Relaxed structures from a DFT study of F at the Σ3 (110) twist grain boundary in bcc Mo

They can include metastable forms and reference structures, such as a clean host or a free molecule. Learned potentials proposed many of the starting structures, and made any amorphous part.

A periodic cell (FMo156), relaxed in r2SCAN with the first 24 atoms held:
157
Lattice="7.7178 5.4573 0 -7.7178 5.4573 0 -1.2939 -1.0299 29.1011" pbc="T T T"
Mo -3.859 4.106 0.008
Mo 3.859 4.106 0.008
Mo -3.859 6.834 0.008
Mo 3.859 6.834 0.008
Mo -1.278 2.285 0.075
Mo 1.276 3.164 0.08
Mo -1.278 5.014 0.075
Mo 6.44 5.014 0.075
Mo -6.442 5.892 0.08
Mo 1.276 5.893 0.08
Mo -1.278 7.742 0.075
Mo 1.276 8.621 0.08
Mo -3.873 1.317 26.81
Mo 1.288 2.204 26.816
Mo -3.873 4.046 26.81
Mo 3.845 4.046 26.81
Mo -6.43 4.932 26.816
Mo 1.288 4.933 26.816
Mo -3.873 6.774 26.81
Mo 1.288 7.661 26.816
Mo -1.293 0.379 26.88
Mo -1.293 3.108 26.88
Mo -1.293 5.836 26.88
Mo -1.293 8.565 26.88
Mo 0 1.359 2.28
Mo 2.575 2.273 2.267
Mo -2.574 3.178 2.266
Mo 0 4.088 2.279
Mo -5.143 5.002 2.266
Mo 2.575 5.002 2.267
Mo -2.573 5.908 2.267
Mo 5.145 5.907 2.266
Mo 0 6.816 2.28
Mo 2.575 7.731 2.266
Mo -2.574 8.635 2.266
Mo 0 9.546 2.281
Mo -1.288 2.272 4.49
Mo 1.289 3.176 4.49
Mo -3.858 4.088 4.483
Mo 3.861 4.088 4.483
Mo -1.289 4.999 4.49
Mo 6.429 4.999 4.489
Mo -6.43 5.904 4.49
Mo 1.287 5.904 4.489
Mo -3.858 6.816 4.483
Mo 3.859 6.816 4.485
Mo -1.286 7.729 4.49
Mo 1.288 8.631 4.489
Mo -0.001 1.354 6.71
Mo 2.576 2.267 6.713
Mo -2.575 3.176 6.713
Mo 0.001 4.085 6.715
Mo -5.142 4.993 6.715
Mo 2.576 4.995 6.716
Mo -2.575 5.906 6.712
Mo 5.143 5.907 6.711
Mo 0.001 6.812 6.713
Mo 2.577 7.724 6.713
Mo -2.576 8.634 6.713
Mo 0.001 9.543 6.713
Mo -1.288 2.266 8.936
Mo 1.291 3.167 8.932
Mo -3.858 4.084 8.943
Mo 3.855 4.085 8.94
Mo -1.288 4.994 8.939
Mo 6.429 4.996 8.935
Mo -6.424 5.906 8.929
Mo 1.285 5.898 8.939
Mo -3.857 6.812 8.946
Mo 3.853 6.806 8.938
Mo -1.287 7.726 8.937
Mo 1.285 8.624 8.936
Mo -0.002 1.35 11.148
Mo -2.594 3.146 11.147
Mo 0.003 4.068 11.145
Mo 0.012 9.56 11.123
Mo 2.575 2.263 11.172
Mo -5.145 4.985 11.151
Mo 2.572 4.99 11.168
Mo -2.576 5.902 11.167
Mo 5.138 5.9 11.163
Mo -0.009 6.809 11.163
Mo 2.568 7.718 11.16
Mo -2.571 8.635 11.161
Mo -1.271 4.84 13.272
Mo -1.229 7.883 13.278
Mo -1.28 2.259 13.368
Mo 1.281 3.151 13.377
Mo -3.881 4.066 13.42
Mo 3.847 4.081 13.441
Mo 6.438 5.017 13.363
Mo -6.441 5.884 13.364
Mo 1.281 5.874 13.366
Mo -3.951 6.822 13.39
Mo 3.847 6.801 13.441
Mo 1.288 8.632 13.359
F -1.691 6.424 14.702
Mo 0.011 1.312 15.682
Mo 0.024 4.007 15.698
Mo -5.134 5.845 15.742
Mo 0.01 9.518 15.688
Mo -2.583 2.212 15.751
Mo -5.141 3.109 15.752
Mo 2.568 3.131 15.766
Mo -2.626 4.792 15.81
Mo 5.138 4.971 15.754
Mo 2.583 5.851 15.762
Mo 0.162 6.804 15.754
Mo -2.67 7.856 15.843
Mo -1.282 0.402 17.962
Mo 1.285 2.221 17.964
Mo -1.267 3.11 17.972
Mo -3.86 4.028 17.975
Mo 3.84 4.066 18.004
Mo 1.29 4.944 17.974
Mo -6.43 4.952 17.954
Mo -1.284 5.855 17.965
Mo -3.852 6.763 17.956
Mo 3.865 6.765 17.976
Mo 1.289 7.682 17.965
Mo -1.287 8.593 17.963
Mo 0.001 1.304 20.18
Mo -2.572 2.221 20.185
Mo -5.15 3.123 20.191
Mo 2.572 3.12 20.182
Mo -0.004 4.038 20.172
Mo -2.572 4.947 20.181
Mo 5.146 4.952 20.185
Mo -5.149 5.853 20.179
Mo 2.562 5.861 20.195
Mo -0.007 6.764 20.177
Mo -2.575 7.681 20.181
Mo -0.002 9.496 20.175
Mo -1.289 0.396 22.414
Mo -3.859 1.307 22.41
Mo 1.278 2.214 22.407
Mo -1.289 3.124 22.412
Mo -3.863 4.038 22.405
Mo 3.856 4.039 22.409
Mo -6.439 4.943 22.405
Mo 1.28 4.939 22.406
Mo -1.291 5.853 22.412
Mo -3.861 6.766 22.406
Mo 1.276 7.672 22.406
Mo -1.289 8.582 22.412
Mo -0.007 1.306 24.622
Mo -2.575 2.21 24.625
Mo -5.151 3.125 24.612
Mo 2.566 3.124 24.613
Mo -7.726 4.034 24.625
Mo -0.008 4.036 24.626
Mo -2.575 4.938 24.624
Mo 5.143 4.937 24.624
Mo -5.151 5.853 24.612
Mo 2.565 5.854 24.613
Mo -0.008 6.762 24.624
Mo -2.576 7.667 24.624

A periodic cell (FMo156), relaxed in r2SCAN with the first 24 atoms held:
157
Lattice="7.7178 5.4573 0 -7.7178 5.4573 0 -1.2939 -1.0299 29.1011" pbc="T T T"
Mo -3.859 4.106 0.008
Mo 3.859 4.106 0.008
Mo -3.859 6.834 0.008
Mo 3.859 6.834 0.008
Mo -1.278 2.285 0.075
Mo 1.276 3.164 0.08
Mo -1.278 5.014 0.075
Mo 6.44 5.014 0.075
Mo -6.442 5.892 0.08
Mo 1.276 5.893 0.08
Mo -1.278 7.742 0.075
Mo 1.276 8.621 0.08
Mo -3.873 1.317 26.81
Mo 1.288 2.204 26.816
Mo -3.873 4.046 26.81
Mo 3.845 4.046 26.81
Mo -6.43 4.932 26.816
Mo 1.288 4.933 26.816
Mo -3.873 6.774 26.81
Mo 1.288 7.661 26.816
Mo -1.293 0.379 26.88
Mo -1.293 3.108 26.88
Mo -1.293 5.836 26.88
Mo -1.293 8.565 26.88
Mo 0.001 1.36 2.281
Mo 2.575 2.273 2.266
Mo -2.573 3.178 2.266
Mo 0.001 4.088 2.279
Mo -5.142 5.003 2.266
Mo 2.576 5.003 2.267
Mo -2.573 5.907 2.266
Mo 5.145 5.907 2.266
Mo 0.001 6.817 2.279
Mo 2.575 7.731 2.266
Mo -2.573 8.636 2.266
Mo 0 9.545 2.28
Mo -1.286 2.271 4.49
Mo 1.29 3.175 4.489
Mo -3.858 4.088 4.482
Mo 3.86 4.087 4.483
Mo -1.286 4.999 4.491
Mo 6.431 5 4.49
Mo -6.429 5.903 4.489
Mo 1.289 5.902 4.489
Mo -3.858 6.817 4.483
Mo 3.861 6.817 4.486
Mo -1.287 7.728 4.491
Mo 1.29 8.633 4.488
Mo 0.001 1.358 6.713
Mo 2.576 2.264 6.713
Mo -2.574 3.175 6.715
Mo 0.001 4.085 6.715
Mo -5.14 4.994 6.714
Mo 2.577 4.995 6.715
Mo -2.575 5.903 6.712
Mo 5.142 5.904 6.712
Mo 0.003 6.816 6.71
Mo 2.577 7.721 6.712
Mo -2.574 8.635 6.714
Mo 0.001 9.542 6.712
Mo -1.284 2.269 8.939
Mo 1.289 3.173 8.939
Mo -3.852 4.081 8.94
Mo 3.86 4.082 8.943
Mo -1.289 4.999 8.933
Mo 6.433 5 8.937
Mo -6.43 5.898 8.935
Mo 1.289 5.901 8.936
Mo -3.86 6.812 8.945
Mo 3.865 6.817 8.939
Mo -1.293 7.717 8.928
Mo 1.29 8.627 8.934
Mo 0 4.094 11.149
Mo 2.594 5.015 11.148
Mo 0.004 6.813 11.149
Mo -0.013 9.517 11.12
Mo 0.011 1.355 11.161
Mo 2.577 2.259 11.168
Mo -2.569 3.172 11.168
Mo -5.145 4.983 11.159
Mo -2.572 5.899 11.172
Mo 5.151 5.902 11.159
Mo 2.581 7.719 11.163
Mo -2.573 8.633 11.151
Mo 1.283 3.311 13.284
Mo -6.491 5.733 13.267
Mo -1.275 2.289 13.367
Mo -3.846 4.065 13.439
Mo 3.882 4.079 13.419
Mo -1.276 5.008 13.375
Mo 6.43 4.986 13.353
Mo 1.283 5.899 13.369
Mo -3.763 6.783 13.391
Mo 3.874 6.802 13.442
Mo -1.273 7.735 13.362
Mo 1.283 8.602 13.367
F 1.682 1.696 14.718
Mo -0.029 4.092 15.697
Mo 5.137 4.97 15.749
Mo -0.014 6.785 15.682
Mo -2.586 7.689 15.74
Mo -0.016 9.493 15.686
Mo -0.167 1.288 15.755
Mo -2.589 2.227 15.758
Mo -5.143 3.108 15.758
Mo 2.635 3.293 15.823
Mo -2.576 4.948 15.76
Mo -5.06 5.687 15.836
Mo 2.579 5.868 15.754
Mo -1.295 0.399 17.966
Mo 1.279 2.226 17.966
Mo -1.295 3.136 17.973
Mo -3.845 4.014 18.001
Mo 3.86 4.052 17.979
Mo -6.435 4.946 17.961
Mo 1.261 4.971 17.973
Mo -1.291 5.858 17.963
Mo -3.869 6.772 17.956
Mo 3.85 6.771 17.976
Mo 1.277 7.679 17.961
Mo -1.291 8.586 17.954
Mo -0.002 1.312 20.177
Mo -2.568 2.215 20.194
Mo -5.151 3.125 20.185
Mo 2.567 3.129 20.182
Mo -0.004 4.039 20.172
Mo -2.577 4.956 20.182
Mo 5.145 4.953 20.192
Mo -5.148 5.852 20.18
Mo 2.567 5.855 20.185
Mo -0.01 6.772 20.18
Mo -2.574 7.681 20.179
Mo -0.005 9.496 20.175
Mo -1.289 0.394 22.414
Mo -3.865 1.312 22.409
Mo 1.279 2.213 22.406
Mo -1.292 3.126 22.413
Mo -3.862 4.037 22.408
Mo 3.856 4.037 22.405
Mo -6.44 4.941 22.406
Mo 1.278 4.941 22.405
Mo -1.289 5.853 22.413
Mo -3.863 6.767 22.406
Mo 1.278 7.67 22.407
Mo -1.29 8.58 22.412
Mo -0.006 1.307 24.624
Mo -2.575 2.21 24.624
Mo -5.153 3.125 24.613
Mo 2.564 3.125 24.614
Mo -7.725 4.035 24.625
Mo -0.007 4.035 24.625
Mo -2.576 4.939 24.624
Mo 5.142 4.938 24.623
Mo -5.151 5.853 24.612
Mo 2.567 5.853 24.613
Mo -0.008 6.764 24.623
Mo -2.576 7.667 24.624

A periodic cell (FMo156), relaxed in r2SCAN with the first 24 atoms held:
157
Lattice="7.7178 5.4573 0 -7.7178 5.4573 0 -1.2939 -1.0299 29.1011" pbc="T T T"
Mo -3.859 4.106 0.008
Mo 3.859 4.106 0.008
Mo -3.859 6.834 0.008
Mo 3.859 6.834 0.008
Mo -1.278 2.285 0.075
Mo 1.276 3.164 0.08
Mo -1.278 5.014 0.075
Mo 6.44 5.014 0.075
Mo -6.442 5.892 0.08
Mo 1.276 5.893 0.08
Mo -1.278 7.742 0.075
Mo 1.276 8.621 0.08
Mo -3.873 1.317 26.81
Mo 1.288 2.204 26.816
Mo -3.873 4.046 26.81
Mo 3.845 4.046 26.81
Mo -6.43 4.932 26.816
Mo 1.288 4.933 26.816
Mo -3.873 6.774 26.81
Mo 1.288 7.661 26.816
Mo -1.293 0.379 26.88
Mo -1.293 3.108 26.88
Mo -1.293 5.836 26.88
Mo -1.293 8.565 26.88
Mo 0 1.359 2.28
Mo 2.575 2.273 2.267
Mo -2.574 3.177 2.267
Mo 0.001 4.088 2.28
Mo -5.143 5.002 2.267
Mo 2.575 5.002 2.267
Mo -2.573 5.907 2.266
Mo 5.145 5.906 2.266
Mo 0 6.816 2.28
Mo 2.575 7.731 2.266
Mo -2.573 8.634 2.266
Mo 0.001 9.546 2.281
Mo -1.287 2.271 4.49
Mo 1.29 3.174 4.49
Mo -3.857 4.088 4.483
Mo 3.861 4.087 4.483
Mo -1.287 4.998 4.49
Mo 6.43 4.998 4.489
Mo -6.429 5.903 4.49
Mo 1.288 5.903 4.49
Mo -3.856 6.814 4.484
Mo 3.86 6.815 4.485
Mo -1.286 7.728 4.49
Mo 1.289 8.63 4.489
Mo -0.001 1.353 6.71
Mo 2.578 2.267 6.714
Mo -2.575 3.174 6.713
Mo 0.002 4.085 6.716
Mo -5.142 4.992 6.715
Mo 2.577 4.995 6.716
Mo -2.573 5.904 6.712
Mo 5.143 5.905 6.711
Mo 0.001 6.811 6.714
Mo 2.578 7.723 6.714
Mo -2.575 8.633 6.713
Mo 0.001 9.542 6.712
Mo -1.288 2.265 8.935
Mo 1.29 3.167 8.928
Mo -3.857 4.082 8.945
Mo 3.859 4.083 8.943
Mo -1.287 4.99 8.937
Mo 6.431 4.995 8.934
Mo -6.424 5.905 8.926
Mo 1.288 5.897 8.94
Mo -3.854 6.809 8.942
Mo 3.856 6.805 8.94
Mo -1.285 7.725 8.938
Mo 1.285 8.622 8.937
Mo -0.005 1.349 11.147
Mo 0.004 4.068 11.144
Mo 0.017 9.561 11.122
Mo 2.569 2.262 11.16
Mo -2.593 3.149 11.154
Mo -5.15 4.983 11.152
Mo 2.571 4.99 11.172
Mo -2.576 5.894 11.158
Mo 5.14 5.898 11.165
Mo -0.007 6.805 11.166
Mo 2.571 7.718 11.162
Mo -2.57 8.632 11.165
Mo -1.219 4.828 13.3
Mo -1.202 7.89 13.287
Mo -1.274 2.253 13.372
Mo 1.283 3.141 13.378
Mo -3.886 4.028 13.428
Mo 3.846 4.083 13.44
Mo 6.44 5.015 13.367
Mo -6.442 5.885 13.366
Mo 1.274 5.88 13.383
Mo -4.013 6.833 13.37
Mo 3.847 6.792 13.445
Mo 1.286 8.623 13.362
F -2.155 6.424 14.421
Mo 0.01 1.32 15.686
Mo 0.017 4.042 15.707
Mo 0.094 6.793 15.732
Mo 0.008 9.514 15.687
Mo -2.581 2.216 15.755
Mo -5.144 3.116 15.75
Mo 2.566 3.139 15.772
Mo -2.583 4.799 15.835
Mo 5.14 4.971 15.758
Mo -5.139 5.84 15.756
Mo 2.579 5.848 15.764
Mo -2.642 7.848 15.857
Mo -1.283 0.402 17.963
Mo 1.286 2.22 17.966
Mo -1.268 3.107 17.978
Mo -3.863 4.027 17.973
Mo 3.842 4.063 18.004
Mo 1.282 4.946 17.975
Mo -6.433 4.951 17.957
Mo -1.287 5.861 17.956
Mo -3.851 6.765 17.959
Mo 3.859 6.766 17.973
Mo 1.279 7.68 17.952
Mo -1.289 8.595 17.967
Mo 0.001 1.305 20.182
Mo -2.573 2.221 20.183
Mo -5.153 3.122 20.186
Mo 2.569 3.122 20.182
Mo -0.006 4.039 20.174
Mo -2.572 4.949 20.18
Mo 5.145 4.953 20.185
Mo -5.147 5.853 20.18
Mo 2.561 5.862 20.192
Mo -0.007 6.767 20.173
Mo -2.574 7.681 20.183
Mo 0.001 9.498 20.177
Mo -1.29 0.397 22.414
Mo -3.86 1.308 22.409
Mo 1.277 2.214 22.407
Mo -1.29 3.125 22.412
Mo -3.863 4.037 22.405
Mo 3.855 4.04 22.408
Mo -6.44 4.943 22.404
Mo 1.279 4.941 22.406
Mo -1.291 5.854 22.413
Mo -3.862 6.766 22.407
Mo 1.277 7.671 22.407
Mo -1.29 8.582 22.412
Mo -0.006 1.306 24.622
Mo -2.575 2.211 24.624
Mo -5.151 3.126 24.611
Mo 2.566 3.124 24.613
Mo -7.726 4.035 24.625
Mo -0.007 4.036 24.626
Mo -2.575 4.939 24.624
Mo 5.143 4.937 24.624
Mo -5.151 5.854 24.612
Mo 2.565 5.854 24.612
Mo -0.007 6.763 24.625
Mo -2.576 7.668 24.624

A slab (FMo156), relaxed in r2SCAN with the first 24 atoms held:
157
Lattice="7.7178 5.4573 0 -7.7178 5.4573 0 0 0 39.62" pbc="T T F"
Mo 1.286 2.173 17.513
Mo -3.873 4.019 17.513
Mo 3.845 4.019 17.513
Mo -6.432 4.901 17.513
Mo 1.286 4.902 17.513
Mo -3.873 6.747 17.513
Mo 3.845 6.748 17.513
Mo 1.286 7.63 17.513
Mo -1.294 3.096 17.575
Mo -1.294 5.824 17.575
Mo 6.424 5.825 17.575
Mo -1.294 8.553 17.575
Mo 2.565 3.096 19.814
Mo -5.153 5.824 19.814
Mo 2.565 5.825 19.814
Mo 2.565 8.553 19.814
Mo -0.017 2.171 19.882
Mo -2.57 4.021 19.882
Mo 5.148 4.021 19.882
Mo -0.017 4.9 19.882
Mo -2.57 6.75 19.882
Mo 5.148 6.75 19.882
Mo -0.017 7.628 19.882
Mo -0.017 10.357 19.882
Mo -0.008 1.278 6.5
Mo -2.579 2.185 6.5
Mo 2.565 3.096 6.5
Mo -0.008 4.007 6.5
Mo -2.579 4.914 6.5
Mo 5.138 4.913 6.5
Mo -5.152 5.825 6.5
Mo 2.565 5.824 6.5
Mo -0.008 6.736 6.5
Mo -2.579 7.642 6.5
Mo 2.565 8.553 6.5
Mo -0.008 9.464 6.5
Mo 1.279 2.186 8.619
Mo -1.294 3.096 8.62
Mo -3.866 4.005 8.619
Mo 3.852 4.005 8.619
Mo -6.439 4.915 8.619
Mo 1.279 4.915 8.619
Mo -1.294 5.825 8.62
Mo 6.424 5.825 8.62
Mo -3.866 6.734 8.619
Mo 3.852 6.734 8.619
Mo 1.279 7.644 8.619
Mo -1.294 8.553 8.62
Mo -0.008 1.276 10.858
Mo -2.579 2.187 10.858
Mo 2.565 3.096 10.859
Mo -0.008 4.005 10.858
Mo -2.579 4.915 10.858
Mo 5.139 4.915 10.858
Mo -5.152 5.825 10.859
Mo 2.565 5.824 10.859
Mo -0.008 6.734 10.858
Mo -2.579 7.644 10.858
Mo 2.565 8.553 10.859
Mo -0.008 9.463 10.858
Mo 1.277 2.183 13.09
Mo -1.293 3.096 13.097
Mo -3.864 4.008 13.09
Mo 3.853 4.008 13.09
Mo -6.44 4.912 13.09
Mo 1.277 4.912 13.09
Mo -1.294 5.825 13.097
Mo 6.424 5.825 13.097
Mo -3.864 6.737 13.09
Mo 3.853 6.737 13.09
Mo 1.277 7.641 13.09
Mo -1.293 8.553 13.097
Mo -0.009 1.279 15.316
Mo -2.578 2.184 15.316
Mo 2.565 3.096 15.305
Mo -0.009 4.008 15.316
Mo -2.578 4.913 15.316
Mo 5.139 4.913 15.316
Mo -5.152 5.825 15.305
Mo 2.565 5.825 15.304
Mo -0.009 6.736 15.316
Mo -2.578 7.641 15.316
Mo 2.565 8.553 15.304
Mo -0.009 9.465 15.316
Mo 1.281 1.279 22.077
Mo -1.294 3.096 22.088
Mo 1.282 4.008 22.079
Mo -3.868 4.912 22.077
Mo 3.849 4.912 22.077
Mo -1.293 5.825 22.09
Mo 6.424 5.825 22.09
Mo 1.281 6.737 22.077
Mo -3.868 7.642 22.079
Mo 3.85 7.641 22.078
Mo -1.294 8.553 22.089
Mo 1.282 9.466 22.079
Mo -0.005 2.184 24.306
Mo 2.565 3.095 24.298
Mo -2.581 4.008 24.305
Mo 5.137 4.009 24.306
Mo -0.005 4.911 24.304
Mo -5.152 5.825 24.3
Mo 2.566 5.826 24.301
Mo -2.581 6.737 24.305
Mo 5.136 6.736 24.305
Mo -0.005 7.641 24.306
Mo 2.565 8.553 24.297
Mo -0.005 10.37 24.305
Mo 1.28 1.275 26.533
Mo -1.292 3.095 26.535
Mo 1.281 4.003 26.536
Mo -3.869 4.915 26.533
Mo 3.85 4.915 26.533
Mo -1.293 5.825 26.536
Mo 6.426 5.825 26.537
Mo 1.28 6.733 26.532
Mo -3.868 7.645 26.536
Mo 3.851 7.645 26.535
Mo -1.293 8.555 26.535
Mo 1.281 9.464 26.535
Mo -0.007 2.185 28.771
Mo 2.564 3.093 28.764
Mo -2.581 4.003 28.766
Mo 5.141 4.008 28.764
Mo -0.009 4.915 28.762
Mo -5.152 5.826 28.768
Mo 2.567 5.826 28.761
Mo -2.581 6.732 28.76
Mo 5.139 6.734 28.758
Mo -0.006 7.644 28.763
Mo 2.565 8.551 28.758
Mo -0.005 10.377 28.771
Mo 1.285 1.28 31.03
Mo -1.291 3.105 31.002
Mo 1.279 4.011 31.003
Mo -3.857 4.919 31.002
Mo 3.854 4.912 30.992
Mo -1.294 5.826 31.001
Mo 6.431 5.831 31.026
Mo 1.274 6.734 31.001
Mo -3.863 7.644 31.005
Mo 3.851 7.644 31.01
Mo -1.295 8.549 30.989
Mo 1.284 9.474 31.021
Mo 2.611 3.167 33.122
Mo -2.578 4.008 33.132
Mo 5.16 4.023 33.141
Mo -0.011 4.886 33.131
Mo 2.557 5.818 33.138
Mo -2.599 6.729 33.125
Mo 5.121 6.747 33.114
Mo 0.009 7.672 33.13
Mo 2.573 8.54 33.118
Mo 0.022 2.239 33.175
Mo -5.115 5.85 33.175
Mo -0.052 10.304 33.158
F 0.835 0.655 34.621

A slab (FMo156), relaxed in r2SCAN with the first 24 atoms held:
157
Lattice="7.7178 5.4573 0 -7.7178 5.4573 0 0 0 39.62" pbc="T T F"
Mo 1.286 2.173 17.513
Mo -3.873 4.019 17.513
Mo 3.845 4.019 17.513
Mo -6.432 4.901 17.513
Mo 1.286 4.902 17.513
Mo -3.873 6.747 17.513
Mo 3.845 6.748 17.513
Mo 1.286 7.63 17.513
Mo -1.294 3.096 17.575
Mo -1.294 5.824 17.575
Mo 6.424 5.825 17.575
Mo -1.294 8.553 17.575
Mo 2.565 3.096 19.814
Mo -5.153 5.824 19.814
Mo 2.565 5.825 19.814
Mo 2.565 8.553 19.814
Mo -0.017 2.171 19.882
Mo -2.57 4.021 19.882
Mo 5.148 4.021 19.882
Mo -0.017 4.9 19.882
Mo -2.57 6.75 19.882
Mo 5.148 6.75 19.882
Mo -0.017 7.628 19.882
Mo -0.017 10.357 19.882
Mo -0.01 1.276 6.5
Mo -2.582 2.183 6.5
Mo 2.563 3.094 6.501
Mo -0.01 4.005 6.5
Mo -2.582 4.911 6.5
Mo 5.136 4.912 6.5
Mo -5.155 5.823 6.501
Mo 2.563 5.823 6.501
Mo -0.01 6.734 6.5
Mo -2.582 7.64 6.5
Mo 2.563 8.551 6.501
Mo -0.01 9.462 6.5
Mo 1.277 2.184 8.619
Mo -1.296 3.094 8.621
Mo -3.868 4.004 8.619
Mo 3.849 4.004 8.619
Mo -6.441 4.913 8.619
Mo 1.277 4.913 8.619
Mo -1.296 5.823 8.621
Mo 6.422 5.823 8.621
Mo -3.868 6.732 8.619
Mo 3.85 6.732 8.619
Mo 1.277 7.642 8.619
Mo -1.296 8.551 8.621
Mo -0.01 1.275 10.858
Mo -2.581 2.185 10.858
Mo 2.563 3.094 10.859
Mo -0.01 4.004 10.858
Mo -2.581 4.914 10.858
Mo 5.137 4.914 10.858
Mo -5.154 5.823 10.859
Mo 2.563 5.823 10.859
Mo -0.01 6.732 10.858
Mo -2.581 7.642 10.858
Mo 2.563 8.552 10.859
Mo -0.01 9.461 10.858
Mo 1.276 2.182 13.091
Mo -1.295 3.095 13.097
Mo -3.866 4.007 13.09
Mo 3.852 4.007 13.091
Mo -6.442 4.911 13.091
Mo 1.276 4.911 13.091
Mo -1.295 5.824 13.097
Mo 6.423 5.824 13.097
Mo -3.866 6.736 13.091
Mo 3.852 6.736 13.09
Mo 1.276 7.64 13.091
Mo -1.295 8.552 13.097
Mo -0.01 1.279 15.316
Mo -2.579 2.183 15.316
Mo 2.565 3.095 15.305
Mo -0.01 4.007 15.316
Mo -2.579 4.912 15.316
Mo 5.139 4.912 15.316
Mo -5.153 5.824 15.305
Mo 2.565 5.824 15.304
Mo -0.009 6.736 15.316
Mo -2.579 7.641 15.316
Mo 2.565 8.553 15.304
Mo -0.01 9.464 15.316
Mo 1.278 1.282 22.078
Mo -1.296 3.098 22.09
Mo 1.278 4.01 22.078
Mo -3.871 4.915 22.078
Mo 3.847 4.915 22.077
Mo -1.297 5.827 22.09
Mo 6.421 5.827 22.089
Mo 1.279 6.739 22.078
Mo -3.871 7.643 22.077
Mo 3.846 7.643 22.078
Mo -1.296 8.556 22.09
Mo 1.278 9.467 22.078
Mo -0.012 2.189 24.306
Mo 2.561 3.1 24.299
Mo -2.588 4.012 24.305
Mo 5.131 4.012 24.305
Mo -0.01 4.917 24.305
Mo -5.158 5.829 24.299
Mo 2.559 5.827 24.3
Mo -2.586 6.74 24.306
Mo 5.131 6.741 24.305
Mo -0.011 7.645 24.306
Mo 2.561 8.559 24.3
Mo -0.011 10.374 24.305
Mo 1.276 1.281 26.535
Mo -1.299 3.1 26.532
Mo 1.271 4.011 26.537
Mo -3.874 4.921 26.537
Mo 3.841 4.921 26.536
Mo -1.304 5.832 26.532
Mo 6.417 5.83 26.534
Mo 1.273 6.74 26.534
Mo 3.842 7.649 26.534
Mo -3.879 7.651 26.535
Mo -1.302 8.559 26.534
Mo 1.274 9.469 26.536
Mo -0.019 2.195 28.765
Mo 2.557 3.097 28.77
Mo -2.591 4.016 28.761
Mo 5.126 4.01 28.761
Mo -0.016 4.919 28.761
Mo -5.163 5.838 28.77
Mo 2.555 5.833 28.762
Mo -2.587 6.74 28.765
Mo 5.13 6.743 28.762
Mo -0.018 7.649 28.762
Mo 2.557 8.559 28.762
Mo -0.014 10.382 28.762
Mo 1.275 1.291 31.029
Mo -1.307 3.101 31.013
Mo 1.27 4.022 31.01
Mo -3.878 4.915 31.01
Mo 3.835 4.919 30.997
Mo -1.302 5.836 31.013
Mo 6.41 5.826 30.987
Mo 1.271 6.745 31.006
Mo -3.884 7.646 31.028
Mo 3.838 7.649 31.006
Mo -1.301 8.568 30.987
Mo 1.274 9.475 30.997
Mo -0.079 2.211 33.101
Mo -2.606 4.022 33.13
Mo 5.13 4.018 33.121
Mo -0.005 4.917 33.13
Mo 2.546 5.8 33.138
Mo -2.532 6.727 33.101
Mo 5.112 6.727 33.126
Mo -0.004 7.668 33.126
Mo 2.562 8.596 33.138
Mo -0.024 10.376 33.121
Mo 2.616 3.136 33.208
Mo -5.225 5.802 33.208
F -5.171 7.199 34.809
